Relaxed point defects in YTa7O19 (P-6c2)

Each is one defect in a periodic cell, named by the atoms that it adds and removes. Nearby atoms may have rearranged, and its site needn't be the most stable one. Unless it was free, the lattice is the bulk crystal's, which may come from another functional.

One interstitial Y atom (O114Ta42Y7, charge +3), loosely relaxed in r2SCAN:
163
Lattice="9.3167 5.379 0 0 10.758 0 0 0 19.904" pbc="T T T"
O 1.667 3.808 1.07
O 5.15 4.844 1.127
O 2.529 7.417 1.112
O 8.761 7.414 1.127
O 4.728 9.255 1.128
O 8.266 10.24 1.113
O 2.076 10.292 1.068
O 5.578 12.786 1.07
O 7.841 14.613 1.113
O 3.112 5.383 2.609
O 9.308 5.381 2.608
O 6.213 10.745 2.618
Ta 1.926 3.827 2.987
O 0.789 5.808 3.042
O 0.786 8.531 3.041
O 6.978 8.493 3.05
Ta 1.938 10.515 2.984
Ta 5.456 12.553 2.986
O 7.748 12.55 3.042
O 1.594 1.789 3.118
O 3.858 3.101 3.116
Ta 5.099 5.235 3.096
O 6.986 5.825 3.059
Ta 2.265 7.17 3.086
O 4.665 7.168 3.059
Ta 8.443 7.172 3.096
Ta 5.097 9.097 3.092
Ta 8.188 10.599 3.086
O 3.863 11.244 3.115
Ta 8.189 14.515 3.085
O 3.104 8.958 3.298
O 9.315 8.968 3.298
O 6.218 14.337 3.299
Y 3.104 1.791 4.973
O 2.087 3.851 4.975
O 4.77 5.12 4.976
O 2.471 6.929 4.973
O 8.71 6.946 4.975
O 5.161 9.447 4.97
O 7.875 10.529 4.974
O 1.833 10.636 4.973
O 5.398 12.404 4.974
O 8.29 14.814 4.974
O 3.102 8.957 6.647
O 6.215 14.343 6.65
O 0.001 3.594 6.65
O 1.594 1.787 6.828
O 3.851 3.086 6.835
O 3.868 11.232 6.826
Ta 5.104 5.251 6.856
O 0.787 5.818 6.906
O 6.987 5.834 6.888
Ta 2.265 7.169 6.862
O 4.667 7.177 6.889
Ta 8.443 7.18 6.854
O 0.788 8.541 6.906
O 6.979 8.502 6.897
Ta 5.094 9.113 6.851
Ta 8.19 10.605 6.864
O 7.748 12.556 6.904
Ta 8.187 14.519 6.863
Ta 1.93 3.824 6.963
Ta 1.933 10.511 6.963
Ta 5.455 12.559 6.962
O 3.115 5.382 7.327
O 9.305 5.385 7.343
O 6.215 10.752 7.33
O 5.148 4.849 8.819
O 2.531 7.417 8.833
O 8.761 7.419 8.82
O 4.727 9.259 8.82
O 8.268 10.247 8.835
O 7.839 14.617 8.835
O 1.667 3.815 8.878
O 2.079 10.296 8.879
O 5.578 12.788 8.878
Ta 6.22 3.617 9.992
Y 3.115 5.379 10.032
Y 9.314 5.39 10.023
Ta 3.129 8.943 9.989
Ta 9.287 8.961 9.992
Y 6.206 10.752 10.028
O 1.04 4.872 11.047
O 1.472 9.219 11.045
O 6.805 12.804 11.048
O 0.566 2.03 11.061
O 4.576 3.871 11.061
O 7.256 4.9 11.052
O 3.721 7.405 11.054
O 7.656 9.212 11.052
O 4.173 10.234 11.062
O 3.104 5.38 12.531
O 0.003 10.756 12.531
O 6.214 10.762 12.531
O 2.332 3.128 12.995
O 5.449 5.85 13.008
O 1.541 7.171 12.992
O 7.751 7.172 13.01
O 5.441 8.507 13.011
Ta 1.119 9.098 13.048
O 2.345 11.226 12.99
O 8.552 11.226 12.992
O 4.648 12.553 12.994
O 8.545 13.889 12.993
Ta 0.871 1.79 13.056
Ta 4.22 3.721 13.057
Ta 1.117 5.233 13.054
Ta 7.334 5.236 13.063
Ta 3.979 7.167 13.062
Ta 7.325 9.103 13.062
Ta 4.225 10.614 13.057
Ta 7.083 12.553 13.052
O 6.213 3.592 13.249
O 3.11 8.965 13.25
O 9.315 8.965 13.249
O 0.621 1.546 14.925
O 4.136 4.064 14.927
O 1.445 5.144 14.927
O 7.682 5.136 14.926
O 3.713 6.92 14.926
O 1.039 9.431 14.925
O 7.244 9.458 14.926
O 4.565 10.525 14.926
O 6.838 12.317 14.926
O 6.213 3.59 16.603
O 3.112 8.964 16.603
O 9.316 8.965 16.601
Ta 0.872 1.79 16.794
Ta 4.221 3.72 16.796
Ta 1.117 5.233 16.801
Ta 7.334 5.233 16.788
O 5.45 5.848 16.843
Ta 3.979 7.165 16.788
O 7.752 7.17 16.843
O 5.442 8.505 16.841
Ta 1.12 9.099 16.798
Ta 7.325 9.1 16.789
Ta 4.227 10.613 16.794
Ta 7.085 12.552 16.8
O 2.332 3.126 16.859
O 1.543 7.171 16.86
O 2.345 11.223 16.859
O 8.554 11.227 16.862
O 4.647 12.552 16.861
O 8.545 13.889 16.858
O 3.105 5.379 17.32
O 0.004 10.756 17.32
O 6.215 10.76 17.32
O 0.567 2.029 18.789
O 4.578 3.872 18.791
O 1.041 4.87 18.806
O 7.258 4.898 18.799
O 3.724 7.402 18.799
O 1.473 9.219 18.804
O 7.658 9.211 18.798
O 4.174 10.234 18.791
O 6.807 12.802 18.804
Y 3.117 5.377 19.827
Y 9.314 5.387 19.823
Y 6.208 10.75 19.822
Ta 6.221 3.615 19.861
Ta 3.127 8.941 19.859
Ta 9.287 8.957 19.862

One interstitial Y atom (O114Ta42Y7, charge +2, atomic moments summing to 0.8 μB), loosely relaxed in r2SCAN:
163
Lattice="9.3167 5.379 0 0 10.758 0 0 0 19.904" pbc="T T T"
O 1.659 3.825 1.052
O 5.155 4.85 1.12
O 2.528 7.411 1.104
O 8.751 7.41 1.118
O 4.738 9.248 1.117
O 8.266 10.242 1.109
O 2.071 10.279 1.054
O 5.586 12.783 1.062
O 7.846 14.611 1.104
O 3.113 5.384 2.603
O 9.302 5.381 2.603
O 6.218 10.743 2.607
Ta 1.929 3.819 3.002
O 0.781 5.823 3.038
O 0.781 8.528 3.034
Ta 1.931 10.522 2.997
Ta 5.444 12.553 2.992
O 7.745 12.552 3.046
O 1.595 1.782 3.092
O 3.865 3.096 3.108
Ta 5.097 5.239 3.093
O 6.985 5.827 3.059
Ta 2.259 7.169 3.084
O 4.67 7.17 3.057
Ta 8.443 7.175 3.092
O 6.977 8.493 3.051
Ta 5.094 9.104 3.09
Ta 8.191 10.603 3.084
O 3.875 11.237 3.105
Ta 8.187 14.512 3.085
O 3.106 8.956 3.283
O 9.312 8.967 3.293
O 6.218 14.341 3.29
Y 3.072 1.8 4.973
O 2.081 3.873 4.974
O 4.776 5.123 4.975
O 2.467 6.933 4.973
O 8.714 6.943 4.974
O 5.161 9.445 4.971
O 7.878 10.527 4.974
O 1.822 10.619 4.973
O 5.388 12.408 4.974
O 8.294 14.807 4.973
O 6.216 3.588 6.659
O 3.105 8.956 6.663
O 9.316 8.97 6.655
O 3.86 3.086 6.842
O 3.878 11.23 6.838
O 1.594 1.781 6.854
Ta 1.933 3.818 6.947
Ta 5.101 5.251 6.858
O 0.779 5.828 6.91
O 6.986 5.835 6.888
Ta 2.258 7.169 6.863
O 4.673 7.177 6.89
Ta 8.444 7.18 6.856
O 0.782 8.532 6.913
O 6.979 8.502 6.895
Ta 5.092 9.115 6.854
Ta 1.928 10.52 6.95
Ta 8.192 10.605 6.864
O 7.744 12.555 6.899
Ta 8.186 14.514 6.862
Ta 5.443 12.557 6.955
O 3.115 5.385 7.338
O 9.301 5.383 7.344
O 6.219 10.748 7.343
O 5.155 4.855 8.827
O 2.53 7.411 8.842
O 8.752 7.414 8.829
O 4.737 9.251 8.83
O 8.269 10.247 8.839
O 7.845 14.614 8.844
O 1.66 3.83 8.895
O 2.072 10.282 8.893
O 5.586 12.786 8.886
Y 0.003 0.008 10.02
Ta 6.221 3.611 9.984
Y 3.108 5.379 10.022
Ta 3.122 8.951 9.979
Ta 9.302 8.963 9.979
Y 6.209 10.748 10.024
O 0.572 2.029 11.065
O 4.578 3.87 11.063
O 1.038 4.877 11.061
O 7.26 4.895 11.057
O 3.71 7.405 11.06
O 1.471 9.216 11.059
O 7.663 9.219 11.058
O 4.174 10.234 11.065
O 6.809 12.802 11.055
O 3.105 5.38 12.537
O 0.004 10.756 12.536
O 6.215 10.761 12.536
O 2.334 3.126 12.996
O 5.451 5.85 13.007
O 1.54 7.17 13
O 7.75 7.171 13.008
O 5.443 8.505 13.01
O 2.347 11.227 12.993
O 8.553 11.227 13
O 4.648 12.553 12.994
O 8.545 13.887 12.998
Ta 0.872 1.79 13.054
Ta 4.222 3.723 13.054
Ta 1.117 5.233 13.055
Ta 7.334 5.235 13.06
Ta 3.979 7.168 13.058
Ta 1.119 9.097 13.05
Ta 7.327 9.102 13.058
Ta 4.226 10.613 13.055
Ta 7.082 12.552 13.052
O 0 3.586 13.256
O 6.214 3.592 13.255
O 3.111 8.965 13.258
O 0.62 1.546 14.926
O 4.138 4.064 14.926
O 1.454 5.138 14.927
O 7.681 5.138 14.926
O 3.717 6.92 14.926
O 1.039 9.441 14.925
O 7.245 9.455 14.926
O 4.569 10.525 14.926
O 6.832 12.315 14.926
O 0 3.586 16.596
O 6.213 3.591 16.598
O 3.112 8.965 16.595
Ta 0.872 1.79 16.797
Ta 4.222 3.722 16.798
Ta 1.117 5.234 16.799
Ta 7.334 5.233 16.791
O 5.451 5.849 16.844
Ta 3.978 7.167 16.793
O 7.751 7.17 16.845
O 5.443 8.505 16.842
Ta 1.121 9.099 16.798
Ta 7.327 9.1 16.794
Ta 4.227 10.612 16.796
Ta 7.084 12.552 16.8
O 2.335 3.125 16.857
O 1.542 7.171 16.852
O 2.346 11.225 16.857
O 8.555 11.229 16.853
O 4.647 12.553 16.86
O 8.546 13.889 16.853
O 3.106 5.379 17.314
O 0.004 10.756 17.316
O 6.216 10.761 17.315
O 0.572 2.028 18.786
O 4.58 3.871 18.789
O 1.039 4.876 18.792
O 7.26 4.895 18.795
O 3.713 7.404 18.792
O 1.472 9.216 18.792
O 7.664 9.22 18.793
O 4.174 10.235 18.787
O 6.811 12.801 18.798
Y 0.004 0.006 19.829
Y 3.108 5.378 19.834
Y 6.21 10.747 19.826
Ta 6.222 3.61 19.868
Ta 3.121 8.949 19.871
Ta 9.303 8.96 19.874

One interstitial Ta atom (O114Ta43Y6, charge +5), loosely relaxed in r2SCAN:
163
Lattice="9.3167 5.379 0 0 10.758 0 0 0 19.904" pbc="T T T"
O 1.699 3.749 1.08
O 2.543 7.421 1.133
O 8.269 10.228 1.131
O 2.112 10.343 1.079
O 5.508 12.793 1.082
O 7.828 14.62 1.132
O 5.128 4.811 1.157
O 8.803 7.414 1.156
O 4.709 9.29 1.154
O 0.002 0.012 2.646
O 6.201 10.752 2.649
O 3.12 5.365 2.654
Ta 1.919 3.827 2.954
O 6.984 8.501 3.045
Ta 1.941 10.502 2.954
Ta 5.462 12.56 2.956
Ta 5.116 5.258 3.104
O 0.797 5.796 3.054
O 6.986 5.83 3.053
Ta 2.267 7.169 3.086
O 4.669 7.175 3.054
Ta 8.429 7.178 3.102
O 0.793 8.546 3.059
Ta 5.101 9.089 3.099
Ta 8.188 10.593 3.085
O 7.732 12.549 3.057
Ta 8.185 14.514 3.085
O 1.661 1.778 3.238
O 3.809 3.03 3.243
O 3.841 11.296 3.225
O 0.014 3.585 3.328
O 3.102 8.969 3.33
O 6.204 14.331 3.325
Ta 3.104 1.792 4.975
O 2.151 3.612 4.971
O 4.774 5.14 4.976
O 2.482 6.919 4.972
O 8.697 6.935 4.974
O 5.18 9.446 4.97
O 7.866 10.525 4.974
O 2.011 10.815 4.973
O 5.158 12.455 4.973
O 8.285 14.827 4.973
O 0.018 3.591 6.618
O 6.2 3.58 6.625
O 3.1 8.968 6.614
O 1.657 1.775 6.71
O 3.802 3.016 6.704
O 3.847 11.283 6.725
Ta 5.122 5.275 6.848
Ta 8.431 7.187 6.846
Ta 5.098 9.105 6.844
O 0.796 5.805 6.894
O 6.991 5.836 6.894
Ta 2.268 7.17 6.86
O 4.672 7.185 6.894
O 6.984 8.507 6.901
O 0.794 8.555 6.889
Ta 8.191 10.601 6.863
O 7.731 12.556 6.887
Ta 8.182 14.521 6.861
Ta 1.923 3.825 6.992
Ta 1.938 10.501 6.993
Ta 5.46 12.566 6.99
O -0.001 0.016 7.309
O 3.121 5.365 7.278
O 6.204 10.759 7.298
O 5.125 4.818 8.79
O 2.545 7.421 8.813
O 8.804 7.421 8.792
O 4.708 9.295 8.793
O 8.272 10.235 8.817
O 7.825 14.623 8.816
O 1.7 3.756 8.867
O 2.113 10.345 8.87
O 5.506 12.797 8.866
Ta 6.219 3.631 10.011
Y 9.308 5.395 10.046
Ta 3.141 8.936 10.01
Ta 9.276 8.956 10.012
Y 3.123 5.38 10.057
Y 6.202 10.745 10.051
O 1.044 4.868 11.021
O 7.246 4.917 11.04
O 3.739 7.403 11.044
O 1.474 9.224 11.02
O 7.646 9.198 11.041
O 6.797 12.804 11.02
O 0.556 2.026 11.059
O 4.578 3.884 11.06
O 4.181 10.226 11.06
O 3.102 5.382 12.524
O 0.002 10.754 12.521
O 6.216 10.762 12.521
O 2.33 3.129 12.991
O 5.448 5.85 13.013
O 1.54 7.172 12.975
O 7.751 7.171 13.012
O 5.44 8.508 13.015
Ta 1.117 9.097 13.049
O 2.344 11.224 12.987
O 8.552 11.225 12.976
O 4.65 12.553 12.99
O 8.542 13.889 12.976
Ta 0.872 1.788 13.061
Ta 4.218 3.722 13.062
Ta 1.115 5.235 13.055
Ta 7.333 5.238 13.068
Ta 3.981 7.167 13.069
Ta 7.323 9.101 13.068
Ta 4.226 10.615 13.063
Ta 7.083 12.553 13.052
O 6.213 3.592 13.235
O 3.109 8.965 13.239
O 9.315 8.966 13.235
O 0.618 1.544 14.925
O 4.135 4.066 14.927
O 7.684 5.129 14.925
O 1.428 5.157 14.927
O 3.704 6.919 14.926
O 1.034 9.412 14.925
O 7.249 9.462 14.926
O 4.569 10.524 14.926
O 6.857 12.324 14.926
O 6.213 3.59 16.617
O 3.11 8.963 16.615
O 9.315 8.965 16.616
Ta 0.872 1.788 16.789
Ta 4.218 3.72 16.791
Ta 1.115 5.234 16.801
Ta 7.334 5.235 16.782
O 5.449 5.848 16.838
Ta 3.981 7.164 16.783
O 7.752 7.169 16.84
O 5.441 8.506 16.837
Ta 1.119 9.097 16.799
Ta 7.323 9.098 16.784
Ta 4.227 10.613 16.789
Ta 7.084 12.552 16.801
O 2.33 3.127 16.861
O 1.542 7.171 16.876
O 2.344 11.221 16.863
O 8.553 11.225 16.878
O 4.649 12.552 16.864
O 8.543 13.889 16.874
O 3.102 5.381 17.329
O 0.003 10.753 17.329
O 6.217 10.76 17.33
O 0.555 2.024 18.791
O 4.58 3.884 18.793
O 1.044 4.866 18.833
O 7.248 4.915 18.812
O 3.742 7.401 18.81
O 1.476 9.222 18.83
O 7.647 9.196 18.811
O 4.182 10.225 18.793
O 6.8 12.802 18.832
Ta 6.22 3.629 19.841
Y 3.124 5.377 19.802
Y 9.311 5.392 19.802
Ta 3.139 8.934 19.839
Ta 9.277 8.951 19.841
Y 6.204 10.744 19.8

O in place of one Y atom (O115Ta42Y5, charge +1), loosely relaxed in r2SCAN:
162
Lattice="9.3167 5.379 0 0 10.758 0 0 0 19.904" pbc="T T T"
O 0.017 1.303 0.035
Y 3.218 5.424 0.006
Ta 3.085 8.957 0.009
Y 6.096 10.794 0.031
O 8.725 7.527 0.921
O 1.627 3.943 1.066
O 5.155 4.846 1.126
O 2.561 7.395 1.13
O 4.792 9.217 1.126
O 8.274 10.556 1.105
O 5.557 12.736 1.131
O 2.209 10.199 1.167
O 7.724 14.458 1.178
O 3.104 5.371 2.618
O 9.313 5.393 2.644
O 6.221 10.74 2.651
O 1.489 1.796 3.024
O 3.818 3.082 3.043
O 6.996 8.429 3
O 0.775 8.522 3.033
Ta 1.971 3.745 3.095
Ta 5.103 5.22 3.097
O 0.769 5.831 3.122
O 7.011 5.788 3.052
O 4.701 7.143 3.058
Ta 2.229 7.176 3.105
O 9.278 8.967 3.112
Ta 5.112 9.069 3.087
Ta 1.975 10.578 3.06
O 3.856 11.213 3.101
Ta 5.304 12.536 3.1
Ta 8.182 14.526 3.059
Ta 8.508 7.126 3.209
Ta 8.174 10.668 3.202
O 7.798 12.557 3.168
O 3.123 8.941 3.367
O 6.182 14.321 3.355
O 1.978 4.021 4.966
O 4.742 5.118 4.977
O 2.489 6.909 4.982
O 8.674 6.974 5.016
O 5.22 9.401 4.982
O 7.892 10.448 5.029
O 1.658 10.531 4.98
O 5.582 12.288 4.992
O 8.273 14.827 4.981
O 3.112 8.962 6.628
O 9.283 8.956 6.703
O 6.201 14.316 6.656
Ta 1.967 10.599 6.842
Ta 8.195 14.509 6.833
O 1.549 1.786 6.921
O 3.853 3.111 6.889
Ta 1.964 3.714 6.868
Ta 5.075 5.204 6.851
O 0.783 5.839 6.93
O 6.98 5.797 6.894
O 4.626 7.147 6.91
Ta 2.272 7.176 6.861
Ta 8.415 7.172 6.949
O 0.784 8.515 6.895
Ta 5.09 9.101 6.859
Ta 8.228 10.663 6.92
O 3.861 11.206 6.918
Ta 5.321 12.529 6.86
O 7.81 12.557 6.912
O 6.926 8.411 6.966
O 6.219 10.743 7.347
O 3.093 5.352 7.358
O 9.305 5.375 7.384
O 1.625 3.835 8.85
O 5.158 4.86 8.843
O 4.737 9.233 8.848
O 2.053 10.228 8.849
O 5.615 12.769 8.847
O 7.846 14.594 8.848
O 2.526 7.402 8.851
O 8.688 7.394 8.888
O 8.263 10.26 8.869
Y 3.138 5.379 9.94
Ta 3.101 8.961 9.96
Ta 9.313 8.965 9.956
Y 0.001 10.683 9.951
Y 6.177 10.757 9.969
Ta 6.216 14.332 9.952
O 0.628 2.013 11.022
O 1.054 4.883 11.034
O 4.576 3.851 11.063
O 7.267 4.84 11.065
O 3.705 7.398 11.065
O 1.468 9.214 11.067
O 7.679 9.215 11.059
O 4.159 10.239 11.074
O 6.79 12.778 11.065
O 0.01 10.752 12.536
O 3.103 5.372 12.56
O 6.22 10.74 12.564
Ta 0.889 1.789 12.96
O 2.361 3.077 12.951
Ta 1.104 5.26 12.985
O 5.467 5.85 12.987
O 1.515 7.171 13.002
Ta 3.997 7.154 13.047
O 7.773 7.166 12.983
O 5.459 8.505 13.036
Ta 7.347 9.092 13.043
O 2.343 11.207 13.022
O 8.547 11.229 12.979
O 4.672 12.533 13.006
O 8.53 13.898 13.025
Ta 4.221 3.714 13.052
Ta 7.349 5.215 13.064
Ta 1.118 9.111 13.076
Ta 4.241 10.587 13.069
Ta 7.054 12.552 13.056
O 0.025 3.583 13.181
O 6.204 3.586 13.274
O 3.115 8.947 13.262
O 0.618 1.634 14.902
O 4.104 4.033 14.929
O 1.411 5.055 14.884
O 7.653 5.147 14.93
O 3.742 6.908 14.918
O 1.048 9.45 14.927
O 4.573 10.515 14.939
O 6.83 12.297 14.933
O 7.358 9.383 14.953
O 3.142 8.966 16.544
O 6.199 14.304 16.555
Ta 0.785 1.758 16.709
Ta 1.168 5.24 16.714
Ta 4.212 3.704 16.828
Ta 7.335 5.188 16.842
O 5.444 5.824 16.816
O 1.59 7.17 16.751
Ta 3.97 7.156 16.819
Ta 7.3 9.095 16.819
Ta 4.204 10.629 16.819
O 8.601 11.256 16.785
Ta 7.135 12.544 16.81
O 2.274 3.129 16.89
O 0.005 3.595 16.895
O 7.812 7.166 16.873
O 5.478 8.452 16.879
Ta 1.146 9.142 16.852
O 2.289 11.193 16.865
O 4.548 12.542 16.866
O 8.554 13.915 16.878
O 6.211 10.764 17.244
O 3.099 5.363 17.29
O 9.312 5.395 17.257
O 7.101 4.817 18.744
O 1.599 9.096 18.728
O 4.521 3.832 18.796
O 1.038 5.229 18.83
O 3.768 7.365 18.793
O 4.172 10.236 18.786
O 6.757 12.758 18.778
O 7.638 9.33 18.851
O 0.594 2.142 19.021
Ta 9.309 9.501 19.883
Ta 6.232 14.326 19.901

O in place of one Y atom (O115Ta42Y5, charge -1, atomic moments summing to 1.7 μB), loosely relaxed in r2SCAN:
162
Lattice="9.3167 5.379 0 0 10.758 0 0 0 19.904" pbc="T T T"
Ta 0.04 3.589 0.017
Ta 3.099 8.957 0.005
Y 6.222 10.623 0
Ta 5.98 14.073 0.187
O 1.672 3.89 1.122
O 5.047 4.814 1.14
O 2.555 7.362 1.107
O 4.83 9.156 1.109
O 8.257 10.317 1.106
O 5.337 12.611 1.113
O 7.598 14.429 1.111
O 8.707 7.618 1.185
O 2.243 10.189 1.165
O 6.194 10.743 2.615
O 3.087 5.355 2.699
O 9.276 16.109 2.653
O 1.513 1.742 3.022
O 6.981 5.798 3.001
O 0.703 5.884 3.05
O 0.735 8.51 2.992
Ta 1.936 10.546 3.039
Ta 8.134 14.501 3.019
O 3.816 2.987 3.12
Ta 2.005 3.667 3.104
Ta 5.085 5.265 3.111
Ta 2.182 7.148 3.086
O 4.723 7.166 3.07
Ta 8.477 7.165 3.064
O 6.991 8.524 3.101
Ta 5.068 9.115 3.102
Ta 8.177 10.579 3.098
O 7.688 12.53 3.091
O 3.885 11.128 3.158
Ta 5.339 12.477 3.234
O 6.135 3.556 3.305
O 3.087 8.905 3.343
O 0.023 3.587 3.365
O 8.217 14.754 4.946
O 2.071 4.044 4.987
O 4.769 5.112 4.991
O 2.454 6.92 4.975
O 8.663 6.932 4.982
O 5.19 9.419 5.006
O 1.656 10.488 4.973
O 7.864 10.529 5.006
O 5.592 12.264 5.063
O 3.12 8.949 6.668
O 9.295 8.972 6.665
O 6.183 14.302 6.693
Ta 2.256 7.166 6.844
Ta 8.468 7.165 6.839
Ta 1.956 10.577 6.819
Ta 8.183 14.496 6.815
O 1.511 1.781 6.888
O 3.827 3.08 6.948
Ta 1.954 3.737 6.85
Ta 5.097 5.227 6.857
O 0.782 5.83 6.921
O 6.99 5.791 6.893
O 4.666 7.152 6.915
O 6.963 8.445 6.944
O 0.782 8.523 6.879
Ta 5.115 9.094 6.864
Ta 8.202 10.649 6.865
O 3.841 11.205 6.933
Ta 5.275 12.531 6.93
O 7.821 12.561 6.947
O 3.105 5.364 7.347
O 6.208 10.752 7.384
O 9.302 16.119 7.37
O 5.151 4.861 8.849
O 2.057 10.243 8.844
O 7.849 14.59 8.846
O 1.647 3.852 8.854
O 2.514 7.401 8.851
O 8.746 7.407 8.855
O 4.76 9.217 8.861
O 8.273 10.249 8.856
O 5.586 12.761 8.889
Ta 3.107 8.961 9.948
Y 0.055 10.769 9.912
Ta 6.223 14.328 9.914
Ta 0.018 3.579 9.955
Y 3.102 5.391 9.962
Y 6.225 10.72 9.962
O 7.275 4.929 10.99
O 6.828 12.811 11.05
O 0.616 2.037 11.055
O 4.601 3.868 11.066
O 1.072 4.875 11.065
O 3.7 7.415 11.058
O 1.486 9.242 11.061
O 7.686 9.236 11.057
O 4.17 10.253 11.054
O 0.009 0.016 12.538
O 6.233 10.787 12.53
O 3.132 5.383 12.567
Ta 7.299 5.304 12.892
O 5.466 5.913 12.939
O 8.585 13.845 12.949
O 2.362 3.14 13.01
Ta 4.246 3.721 13.04
O 1.588 7.174 13.001
O 7.746 7.208 12.975
O 5.432 8.566 13.005
Ta 7.348 9.149 13.047
Ta 4.254 10.602 13.043
O 2.38 11.25 12.986
O 8.559 11.217 13.018
O 4.686 12.565 12.993
Ta 7.098 12.573 13.033
Ta 0.897 1.786 13.06
Ta 1.149 5.224 13.067
Ta 3.946 7.199 13.066
Ta 1.111 9.113 13.058
O 0.021 3.59 13.246
O 6.253 3.632 13.213
O 3.108 8.987 13.268
O 7.7 5.151 14.808
O 0.674 1.575 14.916
O 4.243 4.05 14.93
O 1.494 5.152 14.924
O 3.809 6.922 14.932
O 1.047 9.434 14.913
O 7.267 9.489 14.915
O 4.585 10.549 14.92
O 6.857 12.41 14.936
O 0.08 3.642 16.543
O 3.16 8.912 16.543
Ta 7.458 5.218 16.589
O 6.23 3.669 16.747
Ta 0.857 1.791 16.847
O 2.411 3.029 16.839
Ta 4.194 3.678 16.801
Ta 1.132 5.328 16.816
O 5.636 5.968 16.837
O 1.416 7.205 16.784
Ta 4.148 7.172 16.825
O 7.884 7.209 16.783
O 5.513 8.588 16.837
Ta 1.171 9.15 16.845
Ta 7.434 9.179 16.798
Ta 4.256 10.552 16.806
O 4.737 12.536 16.83
Ta 7.036 12.587 16.817
O 2.355 11.158 16.868
O 8.51 11.221 16.861
O 8.505 13.981 16.866
O 3.156 5.398 17.216
O 0.011 10.763 17.23
O 6.237 10.779 17.323
O 0.63 2.212 18.728
O 1.612 9.09 18.726
O 4.56 3.864 18.785
O 1.103 4.96 18.773
O 3.796 7.352 18.768
O 7.706 9.233 18.789
O 4.196 10.204 18.79
O 6.764 12.804 18.837
O 7.218 5.34 19.008
O 8.238 5.684 19.611
Y 3.103 5.408 19.862

O in place of one Y atom (O115Ta42Y5, charge -3), loosely relaxed in r2SCAN:
162
Lattice="9.3167 5.379 0 0 10.758 0 0 0 19.904" pbc="T T T"
Ta 3.104 8.959 0.021
Ta 6.232 14.344 0.012
Y 6.192 10.768 0.112
O 8.184 7.822 0.966
O 1.633 3.874 1.054
O 5.149 4.853 1.095
O 8.957 6.556 1.131
O 2.558 7.372 1.094
O 4.805 9.172 1.128
O 8.282 10.394 1.102
O 5.567 12.748 1.124
O 2.221 10.179 1.205
O 7.736 14.463 1.2
O 3.104 5.346 2.554
O 6.215 10.71 2.592
Ta 8.345 7.054 2.92
O 0.681 8.177 2.928
O 1.797 1.809 2.958
O 6.858 5.899 2.981
O 0.06 10.627 3.007
Ta 2.058 10.703 3.05
Ta 8.278 14.351 3.039
O 3.957 3.185 3.076
Ta 1.984 3.746 3.07
Ta 5.052 5.153 3.099
O 0.806 5.648 3.122
Ta 2.265 7.109 3.087
O 4.6 7.146 3.092
Ta 5.032 9.109 3.124
Ta 8.17 10.444 3.132
O 3.999 11.146 3.138
O 7.674 12.43 3.143
Ta 5.457 12.541 3.125
O 0.011 3.424 3.192
O 6.966 8.576 3.175
O 3.036 8.932 3.351
O 6.264 14.347 3.373
O 8.621 6.944 4.914
O 2.057 3.991 4.969
O 4.755 5.125 4.998
O 2.461 6.901 4.992
O 5.158 9.419 5.029
O 1.794 10.531 4.993
O 7.915 10.48 5.024
O 5.58 12.291 5.034
O 8.277 14.657 4.988
O 3.147 8.944 6.703
O 9.303 8.963 6.681
O 6.206 14.293 6.698
Ta 8.497 7.137 6.752
Ta 1.986 10.577 6.84
Ta 8.2 14.493 6.834
O 1.51 1.786 6.877
O 3.854 3.114 6.927
Ta 1.967 3.732 6.854
Ta 5.106 5.19 6.864
O 0.805 5.815 6.937
O 7.01 5.762 6.87
O 4.669 7.125 6.932
Ta 2.28 7.168 6.864
O 6.971 8.403 6.927
O 0.814 8.515 6.914
Ta 5.148 9.053 6.883
Ta 8.225 10.65 6.897
Ta 5.299 12.518 6.892
O 3.835 11.244 6.977
O 7.847 12.546 6.96
O 0.006 10.74 7.336
O 3.109 5.355 7.366
O 6.22 10.736 7.354
O 8.723 7.383 8.839
O 1.648 3.812 8.856
O 5.17 4.874 8.86
O 2.517 7.394 8.867
O 4.764 9.217 8.868
O 8.262 10.247 8.863
O 2.051 10.253 8.868
O 5.626 12.77 8.87
O 7.867 14.601 8.866
Y 3.112 5.371 9.95
Ta 9.309 8.899 9.923
Ta 3.093 8.972 9.955
Y 6.207 10.754 9.977
Ta 6.239 14.349 9.961
Y 9.315 16.129 9.953
O 1.058 4.871 11.028
O 7.674 9.212 11.045
O 0.584 2.022 11.061
O 4.569 3.851 11.052
O 7.267 4.881 11.057
O 3.702 7.406 11.052
O 1.46 9.231 11.059
O 4.15 10.258 11.051
O 6.815 12.795 11.054
O 3.109 5.383 12.535
O 6.21 10.764 12.528
O -0.001 0.008 12.551
O 2.349 3.07 12.96
Ta 4.188 3.699 13.037
Ta 1.097 5.281 12.977
O 5.494 5.902 12.967
O 1.485 7.192 12.957
Ta 4.014 7.161 13.034
O 7.789 7.188 13.02
O 5.446 8.541 12.99
Ta 7.353 9.125 13.04
O 2.331 11.194 13.013
O 8.526 11.233 12.963
O 4.669 12.537 12.988
O 8.514 13.921 13.019
Ta 0.852 1.786 13.086
Ta 7.348 5.225 13.083
Ta 1.117 9.129 13.075
Ta 4.232 10.582 13.065
Ta 7.04 12.569 13.062
O 0.022 3.614 13.229
O 6.185 3.608 13.228
O 3.111 8.945 13.235
O 1.477 5.173 14.849
O 0.646 1.622 14.943
O 4.127 4.059 14.895
O 7.622 5.158 14.936
O 3.756 6.932 14.893
O 1.052 9.433 14.922
O 7.241 9.459 14.9
O 4.529 10.56 14.924
O 6.854 12.345 14.923
O 3.142 9.017 16.534
O 9.278 9.042 16.535
O 6.21 14.323 16.548
Ta 1.169 5.258 16.715
O 2.281 3.226 16.811
Ta 4.229 3.751 16.809
O 5.426 5.84 16.809
O 1.639 7.206 16.764
Ta 3.939 7.198 16.801
O 5.453 8.482 16.843
Ta 7.287 9.116 16.796
Ta 4.205 10.67 16.835
O 8.643 11.351 16.788
Ta 7.166 12.582 16.824
Ta 0.796 1.848 16.889
Ta 7.326 5.227 16.876
O 7.765 7.201 16.891
Ta 1.155 9.206 16.872
O 2.283 11.223 16.904
O 4.497 12.587 16.853
O 8.574 13.957 16.892
O 6.204 10.815 17.127
O 9.301 5.431 17.217
O 3.115 5.398 17.287
O 7.098 4.799 18.737
O 1.622 9.119 18.733
O 7.667 9.454 18.721
O 0.572 2.322 18.75
O 4.516 3.822 18.787
O 1.052 5.104 18.769
O 3.783 7.385 18.788
O 4.218 10.246 18.792
O 6.764 12.751 18.776
Ta 0.046 3.817 19.805
Y 3.164 5.405 19.843
